Relaxed structures: Sr3Mg2Au3Sn

Films of Sr3Mg2Au3Sn with (010) faces were cut to different thicknesses. Each has the bulk's composition, and bare surfaces. Indices refer to the conventional cell of the ordered crystal (Amm2). On the hexagonal axes of the simpler crystal in which Mg and Sn aren't told apart, (010) is of the type {10-10}. The in-plane lattice was held at the bulk's, and all atoms relaxed.

The (010) surface of Sr3Mg2Au3Sn (Amm2), 6.7 Å film, relaxed in r2SCAN:
9
Lattice="8.007 0 0 0 4.3272 0 0 0 18.4149" pbc="T T F"
Sr 1.253 0 6.579
Au 3.644 2.164 7.047
Mg 6.391 2.164 7.598
Sr 4.035 0 9.207
Au 7.212 0 9.207
Sn 1.187 2.164 9.207
Mg 6.391 2.164 10.817
Au 3.644 2.164 11.368
Sr 1.253 0 11.836

The (010) surface of Sr3Mg2Au3Sn (Amm2), 6.7 Å film, relaxed in PBEsol:
9
Lattice="7.8633 0 0 0 4.3317 0 0 0 18.4149" pbc="T T F"
Sr 1.232 0 6.588
Au 3.496 2.166 7.144
Mg 6.259 2.166 7.594
Sr 4.013 0 9.207
Au 7.165 0 9.207
Sn 1.229 2.166 9.207
Mg 6.259 2.166 10.821
Au 3.496 2.166 11.271
Sr 1.232 0 11.827

The (010) surface of Sr3Mg2Au3Sn (Amm2), 20.2 Å film, relaxed in r2SCAN:
27
Lattice="8.007 0 0 0 4.3272 0 0 0 31.9047" pbc="T T F"
Sr 1.319 0 6.38
Au 3.604 2.164 7.041
Mg 6.34 2.164 7.452
Au 7.243 0 8.973
Sn 1.203 2.164 9.029
Sr 4.035 0 9.204
Mg 6.536 2.164 10.696
Au 3.574 2.164 11.568
Sr 1.143 0 11.79
Sr 5.171 0 13.239
Au 7.586 2.164 13.507
Mg 2.486 2.164 14.337
Sr 0.015 0 15.952
Au 3.257 0 15.952
Sn 5.279 2.164 15.952
Mg 2.486 2.164 17.568
Au 7.586 2.164 18.398
Sr 5.171 0 18.666
Sr 1.143 0 20.115
Au 3.574 2.164 20.337
Mg 6.536 2.164 21.209
Sr 4.035 0 22.701
Au 7.243 0 22.932
Sn 1.203 2.164 22.876
Mg 6.34 2.164 24.452
Au 3.604 2.164 24.864
Sr 1.319 0 25.524

The (010) surface of Sr3Mg2Au3Sn (Amm2), 20.2 Å film, relaxed in PBEsol:
27
Lattice="7.8633 0 0 0 4.3317 0 0 0 31.9047" pbc="T T F"
Sr 1.304 0 6.538
Au 3.489 2.166 7.222
Mg 6.221 2.166 7.585
Au 7.178 0 9.094
Sn 1.24 2.166 9.185
Sr 3.993 0 9.313
Mg 6.407 2.166 10.814
Au 3.471 2.166 11.589
Sr 1.098 0 11.893
Sr 5.051 0 13.264
Au 7.395 2.166 13.609
Mg 2.43 2.166 14.341
Sr 0.035 0 15.952
Au 3.248 0 15.952
Sn 5.238 2.166 15.952
Mg 2.43 2.166 17.563
Au 7.395 2.166 18.296
Sr 5.051 0 18.641
Sr 1.098 0 20.012
Au 3.471 2.166 20.316
Mg 6.407 2.166 21.091
Sr 3.993 0 22.592
Sn 1.24 2.166 22.719
Au 7.178 0 22.811
Mg 6.221 2.166 24.32
Au 3.489 2.166 24.683
Sr 1.304 0 25.367
